Relaxed crystal structures

Ta2AlB2 (Pmmn), relaxed in r2SCAN:
{"group": "Pmmn", "origin": 2, "cell": {"a": 3.274, "b": 3.14, "c": 11.611}, "sites": [["Ta", "2a", 0.25, 0.25, 0.0788], ["Ta", "2b", 0.25, 0.75, 0.298], ["B", "2a", 0.25, 0.25, 0.8556], ["B", "2b", 0.25, 0.75, 0.7709], ["Al", "2b", 0.25, 0.75, 0.5621]]}

Ta2GeB2 (Pmmn), relaxed in r2SCAN:
{"group": "Pmmn", "origin": 2, "cell": {"a": 3.301, "b": 3.177, "c": 11.378}, "sites": [["Ta", "2a", 0.25, 0.25, 0.0799], ["Ta", "2b", 0.25, 0.75, 0.3067], ["B", "2a", 0.25, 0.25, 0.8545], ["B", "2b", 0.25, 0.75, 0.7719], ["Ge", "2b", 0.25, 0.75, 0.5658]]}

Ta4GaSiB4 (P2/c), relaxed in r2SCAN:
{"group": "P2/c", "cell": {"a": 4.557, "b": 11.262, "c": 4.555, "beta": 92.6}, "sites": [["Ta", "4g", 0.2499, 0.0813, 0.0003], ["Ta", "2f", 0.5, 0.3093, 0.25], ["Ta", "2e", 0, 0.6926, 0.25], ["B", "4g", 0.2501, 0.8512, -0.0011], ["B", "2f", 0.5, 0.767, 0.25], ["B", "2e", 0, 0.2336, 0.25], ["Si", "2f", 0.5, 0.5609, 0.25], ["Ga", "2e", 0, 0.4449, 0.25]]}

Ta8Re4Au3 (I4/mmm), relaxed in r2SCAN:
{"group": "I4/mmm", "cell": {"a": 3.237, "c": 48.227}, "sites": [["Au", "2a", 0, 0, 0], ["Ta", "4e", 0, 0, 0.4646], ["Re", "4e", 0, 0, 0.0673], ["Ta", "4e", 0, 0, 0.4006], ["Ta", "4e", 0, 0, 0.1359], ["Re", "4e", 0, 0, 0.3318], ["Ta", "4e", 0, 0, 0.1999], ["Au", "4e", 0, 0, 0.2669]]}

Ta3Re2 (I4/mmm), no spin, relaxed in r2SCAN:
{"group": "I4/mmm", "cell": {"a": 3.193, "c": 16.18}, "sites": [["Ta", "2a", 0, 0, 0], ["Re", "4e", 0, 0, 0.4011], ["Ta", "4e", 0, 0, 0.1954]]}

Ta3Re2 (I4/mmm), relaxed in revTPSS:
{"group": "I4/mmm", "cell": {"a": 3.177, "c": 16.095}, "sites": [["Ta", "2a", 0, 0, 0], ["Re", "4e", 0, 0, 0.401], ["Ta", "4e", 0, 0, 0.1956]]}

Ta9Au2 (P4/nmm), relaxed in r2SCAN:
{"group": "P4/nmm", "origin": 2, "cell": {"a": 3.334, "c": 35.234}, "sites": [["Ta", "2c", 0.25, 0.25, 0.024], ["Ta", "2c", 0.25, 0.25, 0.9306], ["Ta", "2c", 0.25, 0.25, 0.1129], ["Au", "2c", 0.25, 0.25, 0.8403], ["Ta", "2c", 0.25, 0.25, 0.2065], ["Ta", "2c", 0.25, 0.25, 0.7501], ["Ta", "2c", 0.25, 0.25, 0.2952], ["Ta", "2c", 0.25, 0.25, 0.6567], ["Ta", "2c", 0.25, 0.25, 0.3888], ["Ta", "2c", 0.25, 0.25, 0.5663], ["Au", "2c", 0.25, 0.25, 0.4771]]}

Ta4AlSiB4 (P2/c), relaxed in r2SCAN:
{"group": "P2/c", "cell": {"a": 4.546, "b": 11.284, "c": 4.554, "beta": 92.87}, "sites": [["Ta", "4g", 0.2497, 0.0811, 0.0004], ["Ta", "2f", 0.5, 0.3079, 0.25], ["Ta", "2e", 0, 0.6924, 0.25], ["B", "4g", 0.2503, 0.8516, -0.001], ["B", "2f", 0.5, 0.7677, 0.25], ["B", "2e", 0, 0.235, 0.25], ["Si", "2f", 0.5, 0.5608, 0.25], ["Al", "2e", 0, 0.4443, 0.25]]}

Ta9Au2 (I4/mmm), relaxed in r2SCAN:
{"group": "I4/mmm", "cell": {"a": 3.352, "c": 34.888}, "sites": [["Ta", "2a", 0, 0, 0], ["Ta", "4e", 0, 0, 0.4536], ["Ta", "4e", 0, 0, 0.09], ["Au", "4e", 0, 0, 0.3635], ["Ta", "4e", 0, 0, 0.1822], ["Ta", "4e", 0, 0, 0.2728]]}

Ta3Au (P4/nmm), no spin, relaxed in r2SCAN:
{"group": "P4/nmm", "origin": 2, "cell": {"a": 3.342, "c": 12.703}, "sites": [["Ta", "2c", 0.25, 0.25, 0.0666], ["Ta", "2c", 0.25, 0.25, 0.8072], ["Ta", "2c", 0.25, 0.25, 0.3168], ["Au", "2c", 0.25, 0.25, 0.5631]]}

Ta9Au2 (I4/mmm), relaxed in r2SCAN:
{"group": "I4/mmm", "cell": {"a": 3.331, "c": 35.316}, "sites": [["Ta", "2a", 0, 0, 0], ["Ta", "4e", 0, 0, 0.454], ["Ta", "4e", 0, 0, 0.0933], ["Ta", "4e", 0, 0, 0.3612], ["Ta", "4e", 0, 0, 0.1839], ["Au", "4e", 0, 0, 0.2729]]}

Ta9Au2 (R-3m), relaxed in r2SCAN:
{"group": "R-3m", "cell": {"a": 4.668, "c": 31.084}, "sites": [["Ta", "3a", 0, 0, 0], ["Au", "6c", 0, 0, 0.0914], ["Ta", "6c", 0, 0, 0.1819], ["Ta", "6c", 0, 0, 0.2738], ["Ta", "6c", 0, 0, 0.3625], ["Ta", "6c", 0, 0, 0.4552]]}

Ta8Au (I4/mmm), no spin, relaxed in r2SCAN:
{"group": "I4/mmm", "cell": {"a": 9.659, "c": 3.445}, "sites": [["Au", "2a", 0, 0, 0], ["Ta", "8h", 0.3313, 0.3313, 0], ["Ta", "8i", 0.3323, 0, 0]]}
